Relaxed structures: Fm-3m VH2(110) on R-3c Ba3W2O9(01-12)

6 cells of VH2(110) on 1 of Ba3W2O9(01-12), with [1-1-1] along [01-1-1]; the film is strained by +2.7% and −1.4% in the plane and −0.2% along its normal. The learned potential PET-MAD placed the film on the substrate, for up to three pairs of terminations. DFT then relaxed up to 6 Å on each side of the interface, with the rest of the substrate held and the rest of the film rigid, and the same atoms of each slab alone.

The interface (24 Ba, 84 H, 72 O, 42 V and 16 W atoms), relaxed in r2SCAN+rVV10:
238
Lattice="7.4355 0 0 0 10.1004 0 0 0 46.08" pbc="T T F"
O 0.381 1.061 6.975
O 4.097 3.995 6.972
O 5.286 6.638 7.779
O 1.572 8.513 7.778
Ba 5.264 1.65 7.971
Ba 1.543 3.405 7.969
W 0.996 0.012 8.304
W 4.714 5.038 8.305
O 2.638 0.845 8.566
O 6.358 4.207 8.565
O 2.86 5.703 8.761
O 6.577 9.451 8.759
Ba 0.081 6.855 9.534
Ba 3.799 8.298 9.533
O 0.157 1.526 9.629
O 3.875 3.525 9.625
O 4.876 5.76 10.305
O 1.159 9.39 10.305
O 5.101 0.82 10.479
O 1.382 4.233 10.477
W 6.721 0.026 10.733
W 3.002 5.028 10.733
Ba 2.436 1.629 11.337
Ba 6.155 3.424 11.338
O 2.516 6.691 11.29
O 6.231 8.463 11.287
O 7.344 0.786 12.248
O 3.624 4.264 12.248
O 7.287 5.863 12.387
O 3.57 9.287 12.387
Ba 4.75 6.717 13.236
Ba 1.032 8.433 13.236
O 4.693 1.64 13.276
O 0.975 3.41 13.276
W 4.206 0 13.878
W 0.488 5.05 13.878
O 2.079 5.877 14.149
O 5.797 9.274 14.149
O 2.296 0.737 14.235
O 6.014 4.313 14.235
Ba 7.015 1.716 15.027
Ba 3.297 3.334 15.027
O 7.015 6.524 15.027
O 3.297 8.627 15.027
O 4.298 0.737 15.819
O 0.58 4.313 15.819
O 4.515 5.877 15.905
O 0.797 9.274 15.905
W 2.388 0 16.176
W 6.106 5.05 16.176
O 1.901 1.64 16.779
O 5.619 3.41 16.779
Ba 1.844 6.717 16.818
Ba 5.562 8.433 16.818
O 6.742 5.863 17.667
O 3.025 9.287 17.667
O 6.712 0.813 17.814
O 2.994 4.237 17.814
Ba 4.175 1.667 18.663
Ba 0.457 3.383 18.663
O 4.117 6.69 18.702
O 0.4 8.461 18.702
W 7.348 0 19.305
W 3.63 5.05 19.305
O 1.504 0.827 19.576
O 5.222 4.223 19.576
O 1.721 5.787 19.662
O 5.439 9.364 19.662
O 6.439 1.474 20.454
O 2.722 3.576 20.454
Ba 6.439 6.766 20.454
Ba 2.722 8.384 20.454
O 3.723 5.787 21.246
O 0.005 9.364 21.246
O 3.94 0.827 21.332
O 0.222 4.223 21.332
W 5.531 0 21.603
W 1.813 5.05 21.603
Ba 1.269 1.667 22.245
Ba 4.986 3.383 22.245
O 1.326 6.69 22.206
O 5.044 8.461 22.205
O 6.183 0.805 23.088
O 2.438 4.242 23.093
O 6.041 5.753 23.262
O 2.358 9.369 23.268
O 3.484 1.673 24.094
Ba 3.601 6.729 24.079
Ba 7.357 8.483 24.129
O 7.149 3.391 24.205
W 3.11 0.017 24.751
W 6.742 5.077 24.796
O 4.731 9.341 24.917
O 0.934 5.827 24.963
O 1.123 0.835 25.288
O 4.685 4.265 25.257
O 5.867 6.554 25.791
O 2.217 8.696 25.848
Ba 5.956 1.74 25.932
Ba 2.152 3.294 25.851
O 3.283 0.833 26.602
O 6.721 4.301 26.677
O 3.356 6.098 26.765
O 7.236 9.321 27.032
W 4.825 5.026 27.071
W 1.432 0.117 27.156
Ba 4.724 8.449 27.538
Ba 0.874 6.725 27.569
O 0.888 1.603 28.05
O 3.942 3.819 28.083
O 5.662 6.035 28.369
O 2.324 9.24 28.44
H 1.322 4.022 29.735
H 2.437 2.29 29.895
H 6.159 2.438 29.876
V 0.588 2.275 29.986
H 0.122 5.786 29.96
H 6.267 7.704 29.985
H 7.277 0.633 30.068
H 3.677 0.724 30.104
V 3.166 3.933 30.096
H 5.044 4.224 30.149
H 3.786 5.773 30.056
H 2.201 7.332 30.055
H 4.74 9.235 30.143
H 0.95 9.014 30.191
V 5.764 5.97 30.278
V 2.744 9.087 30.321
V 5.493 0.846 30.516
V 0.453 7.366 30.736
H 1.219 1.629 31.519
V 3.05 1.709 31.484
H 0.012 3.185 31.459
V 5.644 3.266 31.506
V 0.689 4.826 31.451
H 2.51 4.863 31.468
V 3.078 6.608 31.49
H 3.8 3.321 31.593
H 6.309 4.937 31.609
H 4.884 6.624 31.641
H 3.669 8.282 31.619
V 5.504 8.287 31.56
V 0.62 10.035 31.605
H 6.23 9.93 31.683
H 2.411 10.098 31.695
H 4.808 1.735 31.78
H 1.367 6.417 31.836
H 7.264 8.475 31.873
H 3.695 0.783 33.05
H 2.451 2.427 33.049
H 1.263 4.124 33.032
H 4.948 4.075 33.029
H 7.428 5.718 33.044
H 3.717 5.803 33.035
V 5.552 0.748 33.068
H 7.404 0.762 33.09
V 0.613 2.435 33.067
H 6.222 2.458 33.058
V 3.097 4.106 33.057
V 5.556 5.769 33.089
V 0.606 7.451 33.125
H 2.467 7.452 33.069
H 6.172 7.471 33.09
V 3.066 9.15 33.112
H 4.903 9.142 33.069
H 1.247 9.174 33.1
H 1.256 1.6 34.544
V 3.099 1.594 34.543
H 4.939 1.589 34.544
H 3.734 3.283 34.544
V 5.577 3.278 34.543
H 7.418 3.272 34.544
V 0.62 4.961 34.543
H 2.461 4.955 34.544
H 6.213 4.966 34.544
H 1.256 6.65 34.544
V 3.099 6.645 34.543
H 4.939 6.639 34.544
H 3.734 8.333 34.544
V 5.577 8.328 34.543
H 7.418 8.322 34.544
V 0.62 10.011 34.543
H 2.461 10.006 34.544
H 6.213 10.017 34.544
V 5.558 0.737 35.99
H 7.421 0.724 36.004
H 3.724 0.763 36.001
V 0.601 2.421 35.99
H 2.464 2.407 36.004
H 6.202 2.447 36.001
H 1.245 4.13 36.001
V 3.08 4.104 35.99
H 4.943 4.09 36.004
H 3.724 5.813 36.001
V 5.558 5.787 35.99
H 7.421 5.774 36.004
V 0.601 7.471 35.99
H 2.464 7.457 36.004
H 6.202 7.497 36.001
H 4.943 9.141 36.004
H 1.245 9.18 36.001
V 3.08 9.154 35.99
H 1.338 1.512 37.366
H 4.885 1.654 37.4
H 3.816 3.196 37.366
H 7.363 3.337 37.4
H 6.295 4.879 37.366
H 2.406 5.02 37.4
H 1.338 6.563 37.366
H 4.885 6.704 37.4
H 3.816 8.246 37.366
H 7.363 8.387 37.4
H 6.295 9.93 37.366
H 2.406 10.071 37.4
V 3.117 1.595 37.557
V 5.596 3.278 37.557
V 0.639 4.962 37.557
V 3.117 6.645 37.557
V 5.596 8.329 37.557
V 0.639 10.012 37.557
V 5.338 0.529 38.584
V 0.382 2.213 38.584
V 2.86 3.896 38.584
V 5.338 5.58 38.584
V 0.382 7.263 38.584
V 2.86 8.947 38.584
H 3.591 0.593 39.023
H 7.234 0.571 39.049
H 2.277 2.255 39.049
H 6.069 2.276 39.023
H 4.756 3.938 39.049
H 1.112 3.96 39.023
H 3.591 5.643 39.023
H 7.234 5.622 39.049
H 2.277 7.305 39.049
H 6.069 7.326 39.023
H 1.112 9.01 39.023
H 4.756 8.988 39.049

The strained slab of Fm-3m VH2(110) alone (84 H and 42 V atoms), relaxed in r2SCAN+rVV10:
126
Lattice="7.4355 0 0 0 10.1004 0 0 0 22.4" pbc="T T F"
H 0.145 0.68 6.656
H 3.955 0.66 6.7
H 6.433 2.344 6.7
H 2.623 2.364 6.656
H 1.476 4.027 6.7
H 5.102 4.047 6.657
H 0.145 5.731 6.657
H 3.955 5.71 6.7
H 2.624 7.414 6.656
H 6.434 7.394 6.701
H 1.477 9.078 6.7
H 5.102 9.097 6.655
V 5.768 0.664 7.096
V 0.811 2.348 7.097
V 3.289 4.031 7.097
V 5.768 5.715 7.097
V 0.812 7.399 7.097
V 3.29 9.082 7.096
V 3.288 1.542 8.182
V 5.766 3.225 8.182
V 0.809 4.909 8.182
V 3.287 6.593 8.182
V 5.766 8.276 8.182
V 0.809 9.959 8.182
H 5.071 1.6 8.323
H 0.114 3.284 8.324
H 2.592 4.968 8.324
H 5.07 6.651 8.324
H 0.113 8.334 8.323
H 2.592 10.017 8.323
H 1.514 1.47 8.353
H 3.992 3.153 8.353
H 6.471 4.837 8.353
H 1.513 6.52 8.353
H 3.992 8.204 8.353
H 6.471 9.888 8.353
H 0.177 0.683 9.713
H 3.914 0.732 9.714
V 5.761 0.705 9.713
V 0.804 2.388 9.713
H 2.655 2.367 9.713
H 6.392 2.415 9.714
H 1.435 4.099 9.714
V 3.283 4.071 9.713
H 5.134 4.05 9.713
H 0.177 5.734 9.713
H 3.913 5.782 9.714
V 5.761 5.755 9.712
V 0.804 7.438 9.712
H 2.655 7.417 9.713
H 6.392 7.466 9.714
H 1.435 9.149 9.714
V 3.283 9.122 9.713
H 5.134 9.101 9.713
H 1.453 1.564 11.2
V 3.296 1.559 11.2
H 5.136 1.553 11.2
H 0.179 3.236 11.2
H 3.931 3.247 11.2
V 5.774 3.242 11.2
V 0.817 4.925 11.2
H 2.658 4.92 11.2
H 6.41 4.931 11.2
H 1.453 6.614 11.2
V 3.296 6.609 11.2
H 5.136 6.603 11.2
H 0.179 8.287 11.2
H 3.931 8.297 11.2
V 5.774 8.292 11.2
V 0.817 9.976 11.2
H 2.658 9.97 11.2
H 6.41 9.981 11.2
V 5.755 0.701 12.647
V 0.798 2.385 12.647
V 3.276 4.068 12.647
V 5.755 5.752 12.647
V 0.798 7.435 12.647
V 3.276 9.118 12.647
H 0.183 0.688 12.661
H 3.92 0.727 12.658
H 2.661 2.371 12.661
H 6.399 2.411 12.658
H 1.442 4.094 12.658
H 5.14 4.055 12.661
H 0.183 5.738 12.661
H 3.92 5.778 12.658
H 2.661 7.421 12.661
H 6.399 7.461 12.658
H 1.442 9.144 12.658
H 5.14 9.105 12.661
H 1.535 1.477 14.023
H 4.013 3.16 14.023
H 6.492 4.843 14.023
H 1.535 6.527 14.023
H 4.013 8.21 14.023
H 6.492 9.894 14.023
H 5.081 1.618 14.056
H 0.124 3.301 14.056
H 2.603 4.985 14.056
H 5.081 6.668 14.056
H 0.124 8.351 14.056
H 2.603 10.035 14.056
V 3.314 1.559 14.214
V 5.792 3.242 14.214
V 0.835 4.926 14.214
V 3.314 6.609 14.214
V 5.792 8.293 14.214
V 0.835 9.976 14.214
V 5.535 0.494 15.241
V 0.578 2.177 15.241
V 3.057 3.86 15.241
V 5.535 5.544 15.241
V 0.578 7.227 15.241
V 3.057 8.911 15.241
H 7.431 0.535 15.706
H 3.787 0.557 15.68
H 2.474 2.219 15.706
H 6.266 2.24 15.68
H 1.309 3.924 15.68
H 4.952 3.902 15.706
H 3.787 5.607 15.68
H 7.431 5.586 15.706
H 2.474 7.269 15.706
H 6.266 7.291 15.68
H 1.309 8.974 15.68
H 4.952 8.953 15.706
